Relaxed structures from a DFT study of CH3CCH2 adsorbed on Si/Ti-terminated C54-TiSi2(131) (axes a < b < c)

They can include metastable forms and reference structures, such as a clean host or a free molecule. Learned potentials proposed many of the starting structures, and made any amorphous part.

A slab (C3H5Si48Ti24), relaxed in rev-vdW-DF2 with the first 36 atoms held:
80
Lattice="11.2998 0 0 -0.3276 9.7828 0 0 0 25" pbc="T T F"
Ti 2.534 0.134 6.02
Si -0.004 1.211 6
Si 8.731 2.317 6.04
Ti 6.192 3.394 6.02
Si 3.653 4.472 6
Si 1.088 5.578 6.04
Ti 9.849 6.655 6.02
Si 7.311 7.733 6
Si 4.746 8.839 6.04
Si 6.667 0.95 6.575
Si 4.103 2.057 6.615
Ti 1.564 3.134 6.596
Si 10.325 4.211 6.575
Si 7.76 5.317 6.615
Ti 5.221 6.395 6.596
Si 2.682 7.472 6.575
Si 0.117 8.578 6.615
Ti 8.879 9.656 6.596
Si 4.083 0.167 8.302
Si 1.518 1.274 8.342
Ti 10.279 2.351 8.322
Si 7.74 3.428 8.302
Si 5.175 4.535 8.342
Ti 2.636 5.612 8.322
Si 0.098 6.689 8.302
Si 8.832 7.796 8.342
Ti 6.294 8.873 8.322
Si 8.189 1.013 8.918
Ti 5.651 2.09 8.898
Si 3.112 3.168 8.878
Si 0.547 4.274 8.918
Ti 9.308 5.351 8.898
Si 6.769 6.428 8.878
Si 4.204 7.535 8.918
Ti 1.666 8.612 8.898
Si 10.427 9.69 8.878
Si 0.505 2.403 10.623
Si 4.18 5.636 10.607
Si 1.638 6.757 10.63
Si 7.81 8.918 10.595
Si 5.596 0.274 10.699
Ti 3.062 1.338 10.661
Si 9.251 3.517 10.693
Ti 6.703 4.577 10.66
Ti 10.347 7.858 10.745
Si 0.975 0.009 11.227
Si 7.222 2.15 11.194
Ti 2.081 4.307 11.237
Si 10.88 5.403 11.178
Ti 5.736 7.569 11.218
Si 3.264 8.669 11.156
Ti 9.737 1.022 11.293
Si 4.616 3.254 11.288
Si 8.241 6.51 11.26
Si 0.766 7.768 12.834
Ti 7.13 0.275 12.883
Ti 10.791 3.579 12.914
Si 8.326 4.566 12.928
Si 5.648 5.706 12.932
Ti 3.172 6.793 12.863
Si 4.661 1.291 13.001
Si 2.041 2.469 12.982
Si 9.181 8.925 13.007
Si 0.041 1.168 13.444
Ti 9.87 6.533 13.416
Ti 2.169 9.733 13.398
Si 8.666 2.166 13.52
Ti 6.2 3.265 13.469
Si 3.619 4.322 13.526
Si 7.209 7.573 13.495
Si 4.717 8.673 13.517
Si 1.124 5.382 13.596
C 0.246 9.41 14.488
C 10.232 8.665 14.704
H 10.409 7.635 15.155
H 2.512 0.192 15.501
H 9.587 9.156 15.46
C 1.143 9.576 15.706
H 1.292 8.619 16.232
H 1.069 0.54 16.411

A slab (C3H5Si48Ti24), relaxed in rev-vdW-DF2 with the first 36 atoms held:
80
Lattice="11.2998 0 0 -0.3276 9.7828 0 0 0 25" pbc="T T F"
Ti 2.534 0.134 6.02
Si -0.004 1.211 6
Si 8.731 2.317 6.04
Ti 6.192 3.394 6.02
Si 3.653 4.472 6
Si 1.088 5.578 6.04
Ti 9.849 6.655 6.02
Si 7.311 7.733 6
Si 4.746 8.839 6.04
Si 6.667 0.95 6.575
Si 4.103 2.057 6.615
Ti 1.564 3.134 6.596
Si 10.325 4.211 6.575
Si 7.76 5.317 6.615
Ti 5.221 6.395 6.596
Si 2.682 7.472 6.575
Si 0.117 8.578 6.615
Ti 8.879 9.656 6.596
Si 4.083 0.167 8.302
Si 1.518 1.274 8.342
Ti 10.279 2.351 8.322
Si 7.74 3.428 8.302
Si 5.175 4.535 8.342
Ti 2.636 5.612 8.322
Si 0.098 6.689 8.302
Si 8.832 7.796 8.342
Ti 6.294 8.873 8.322
Si 8.189 1.013 8.918
Ti 5.651 2.09 8.898
Si 3.112 3.168 8.878
Si 0.547 4.274 8.918
Ti 9.308 5.351 8.898
Si 6.769 6.428 8.878
Si 4.204 7.535 8.918
Ti 1.666 8.612 8.898
Si 10.427 9.69 8.878
Si 0.513 2.39 10.611
Si 4.181 5.648 10.617
Si 1.655 6.753 10.627
Si 7.818 8.918 10.592
Si 5.598 0.272 10.694
Ti 3.047 1.338 10.678
Si 9.248 3.528 10.699
Ti 6.698 4.582 10.666
Ti 10.355 7.844 10.706
Si 7.226 2.154 11.195
Ti 2.091 4.303 11.209
Si 10.9 5.401 11.152
Ti 5.741 7.576 11.222
Si 3.246 8.675 11.17
Ti 9.733 1.032 11.285
Si 4.611 3.263 11.28
Si 8.245 6.512 11.251
Si 0.624 9.775 11.326
Ti 7.148 0.276 12.893
Si 4.684 1.288 12.927
Ti 10.78 3.602 12.898
Ti 3.162 6.807 12.878
Si 0.758 7.76 12.918
Si 2.031 2.518 13.024
Si 8.323 4.577 12.952
Si 5.646 5.723 12.954
Si 9.214 8.936 12.966
Ti 2.561 0.02 13.442
Si 0.038 1.202 13.383
Ti 9.898 6.573 13.352
Si 8.68 2.19 13.532
Ti 6.199 3.272 13.463
Si 3.634 4.345 13.516
Si 1.165 5.337 13.544
Si 7.24 7.571 13.486
Si 4.729 8.676 13.522
C 10.673 8.354 14.38
C -0.057 9.707 14.811
H 0.995 9.593 15.242
H 9.942 6.463 15.441
C 10.367 7.496 15.61
H 11.027 0.328 15.688
H -0.011 7.309 16.186
H 9.624 7.997 16.253

A slab (C3H5Si48Ti24), relaxed in rev-vdW-DF2 with the first 36 atoms held:
80
Lattice="11.2998 0 0 -0.3276 9.7828 0 0 0 25" pbc="T T F"
Ti 2.534 0.134 6.02
Si -0.004 1.211 6
Si 8.731 2.317 6.04
Ti 6.192 3.394 6.02
Si 3.653 4.472 6
Si 1.088 5.578 6.04
Ti 9.849 6.655 6.02
Si 7.311 7.733 6
Si 4.746 8.839 6.04
Si 6.667 0.95 6.575
Si 4.103 2.057 6.615
Ti 1.564 3.134 6.596
Si 10.325 4.211 6.575
Si 7.76 5.317 6.615
Ti 5.221 6.395 6.596
Si 2.682 7.472 6.575
Si 0.117 8.578 6.615
Ti 8.879 9.656 6.596
Si 4.083 0.167 8.302
Si 1.518 1.274 8.342
Ti 10.279 2.351 8.322
Si 7.74 3.428 8.302
Si 5.175 4.535 8.342
Ti 2.636 5.612 8.322
Si 0.098 6.689 8.302
Si 8.832 7.796 8.342
Ti 6.294 8.873 8.322
Si 8.189 1.013 8.918
Ti 5.651 2.09 8.898
Si 3.112 3.168 8.878
Si 0.547 4.274 8.918
Ti 9.308 5.351 8.898
Si 6.769 6.428 8.878
Si 4.204 7.535 8.918
Ti 1.666 8.612 8.898
Si 10.427 9.69 8.878
Si 0.515 2.381 10.608
Si 4.17 5.648 10.609
Si 7.821 8.929 10.646
Si 5.599 0.253 10.689
Ti 3.04 1.321 10.66
Si 9.264 3.513 10.667
Ti 6.706 4.58 10.656
Si 1.613 6.776 10.675
Ti 10.362 7.854 10.676
Si 7.21 2.136 11.207
Ti 2.081 4.303 11.212
Si 10.885 5.417 11.169
Si 8.267 6.518 11.244
Ti 5.738 7.558 11.23
Si 3.23 8.666 11.179
Si 0.95 0.004 11.29
Ti 9.725 1.044 11.252
Si 4.59 3.267 11.253
Si 4.614 1.294 12.883
Ti 10.839 3.561 12.857
Si 8.337 4.527 12.887
Si 5.612 5.689 12.927
Ti 3.15 6.78 12.878
Si 0.698 7.794 12.897
Ti 7.122 0.326 13.045
Si 1.993 2.462 12.967
Si 9.351 8.971 12.962
Ti 9.861 6.517 13.436
Si 7.345 7.437 13.386
Si 0.037 1.06 13.517
Si 8.91 2.157 13.504
Ti 6.181 3.2 13.531
Si 3.606 4.291 13.475
Si 1.106 5.38 13.542
Si 4.659 8.675 13.466
Ti 2.21 9.772 13.456
C 7.623 1.807 14.822
H 6.987 9.343 14.946
C 7.069 3.006 15.467
C 7.465 0.501 15.557
H 7.736 3.847 15.687
H 8.382 0.262 16.121
H 6.604 0.533 16.241
H 6.377 2.793 16.297

A slab (C3H5Si48Ti24), relaxed in rev-vdW-DF2 with the first 36 atoms held:
80
Lattice="11.2998 0 0 -0.3276 9.7828 0 0 0 25" pbc="T T F"
Ti 2.534 0.134 6.02
Si -0.004 1.211 6
Si 8.731 2.317 6.04
Ti 6.192 3.394 6.02
Si 3.653 4.472 6
Si 1.088 5.578 6.04
Ti 9.849 6.655 6.02
Si 7.311 7.733 6
Si 4.746 8.839 6.04
Si 6.667 0.95 6.575
Si 4.103 2.057 6.615
Ti 1.564 3.134 6.596
Si 10.325 4.211 6.575
Si 7.76 5.317 6.615
Ti 5.221 6.395 6.596
Si 2.682 7.472 6.575
Si 0.117 8.578 6.615
Ti 8.879 9.656 6.596
Si 4.083 0.167 8.302
Si 1.518 1.274 8.342
Ti 10.279 2.351 8.322
Si 7.74 3.428 8.302
Si 5.175 4.535 8.342
Ti 2.636 5.612 8.322
Si 0.098 6.689 8.302
Si 8.832 7.796 8.342
Ti 6.294 8.873 8.322
Si 8.189 1.013 8.918
Ti 5.651 2.09 8.898
Si 3.112 3.168 8.878
Si 0.547 4.274 8.918
Ti 9.308 5.351 8.898
Si 6.769 6.428 8.878
Si 4.204 7.535 8.918
Ti 1.666 8.612 8.898
Si 10.427 9.69 8.878
Si 0.527 2.419 10.619
Si 4.161 5.639 10.635
Si 7.829 8.922 10.621
Si 5.604 0.247 10.667
Ti 3.05 1.303 10.657
Si 9.255 3.513 10.666
Ti 6.692 4.579 10.681
Si 1.593 6.778 10.685
Ti 10.351 7.851 10.671
Si 0.941 0.019 11.244
Ti 9.737 1.058 11.201
Si 7.235 2.129 11.161
Si 4.629 3.213 11.204
Si 10.842 5.41 11.177
Ti 5.756 7.562 11.206
Si 3.248 8.652 11.197
Si 8.245 6.532 11.275
Ti 2.073 4.338 11.394
Si 0.625 7.848 12.832
Ti 7.121 0.288 12.888
Si 4.643 1.316 12.941
Si 1.992 2.371 12.928
Ti 10.809 3.541 12.896
Si 8.34 4.559 12.889
Si 5.622 5.695 12.939
Ti 3.106 6.795 12.974
Si 9.275 9.013 12.959
Ti 6.26 3.222 13.394
Ti 9.813 6.549 13.427
Si 11.241 1.037 13.495
Si 8.757 2.112 13.508
Si 7.264 7.574 13.483
Si 4.743 8.635 13.497
Ti 2.213 9.758 13.456
Si 3.764 4.122 13.566
Si 0.939 5.513 13.667
C 2.336 5.992 14.891
C 3.151 4.763 15.269
H 2.594 3.993 15.841
H 1.312 7.724 15.768
H 4.031 5.052 15.877
C 1.973 6.889 16.064
H 2.884 7.328 16.508
H 1.456 6.329 16.868

A slab (C3H5Si48Ti24), relaxed in rev-vdW-DF2 with the first 36 atoms held:
80
Lattice="11.2998 0 0 -0.3276 9.7828 0 0 0 25" pbc="T T F"
Ti 2.534 0.134 6.02
Si -0.004 1.211 6
Si 8.731 2.317 6.04
Ti 6.192 3.394 6.02
Si 3.653 4.472 6
Si 1.088 5.578 6.04
Ti 9.849 6.655 6.02
Si 7.311 7.733 6
Si 4.746 8.839 6.04
Si 6.667 0.95 6.575
Si 4.103 2.057 6.615
Ti 1.564 3.134 6.596
Si 10.325 4.211 6.575
Si 7.76 5.317 6.615
Ti 5.221 6.395 6.596
Si 2.682 7.472 6.575
Si 0.117 8.578 6.615
Ti 8.879 9.656 6.596
Si 4.083 0.167 8.302
Si 1.518 1.274 8.342
Ti 10.279 2.351 8.322
Si 7.74 3.428 8.302
Si 5.175 4.535 8.342
Ti 2.636 5.612 8.322
Si 0.098 6.689 8.302
Si 8.832 7.796 8.342
Ti 6.294 8.873 8.322
Si 8.189 1.013 8.918
Ti 5.651 2.09 8.898
Si 3.112 3.168 8.878
Si 0.547 4.274 8.918
Ti 9.308 5.351 8.898
Si 6.769 6.428 8.878
Si 4.204 7.535 8.918
Ti 1.666 8.612 8.898
Si 10.427 9.69 8.878
Si 0.514 2.373 10.62
Si 4.17 5.651 10.618
Ti 10.371 7.83 10.638
Si 7.837 8.922 10.616
Si 5.604 0.253 10.681
Ti 3.05 1.317 10.662
Si 9.244 3.522 10.684
Ti 6.697 4.591 10.677
Si 1.614 6.773 10.675
Si 7.217 2.149 11.19
Ti 2.081 4.303 11.206
Si 10.879 5.4 11.181
Ti 5.747 7.565 11.207
Si 3.257 8.653 11.18
Ti 9.732 1.052 11.313
Si 4.6 3.26 11.267
Si 8.268 6.527 11.256
Si 0.634 9.758 11.308
Ti 7.14 0.268 12.899
Si 4.678 1.282 12.889
Si 1.954 2.46 12.92
Ti 10.77 3.557 12.887
Si 8.305 4.579 12.927
Ti 3.146 6.789 12.887
Si 0.684 7.803 12.891
Si 9.316 8.908 12.889
Si 5.628 5.738 12.96
Ti 6.171 3.275 13.445
Ti 9.875 6.514 13.446
Si 8.619 2.201 13.515
Si 3.599 4.282 13.481
Si 1.107 5.358 13.536
Si 7.267 7.563 13.493
Si 4.745 8.632 13.504
Ti 2.235 9.761 13.523
Si 0.012 1.117 13.618
C 0.678 0.293 15.198
H 2.527 1.439 15.329
H 9.988 8.666 15.445
C 1.96 0.547 15.659
C 10.829 9.099 16.01
H 0.151 8.282 16.412
H 2.342 0.055 16.559
H 10.393 9.641 16.866
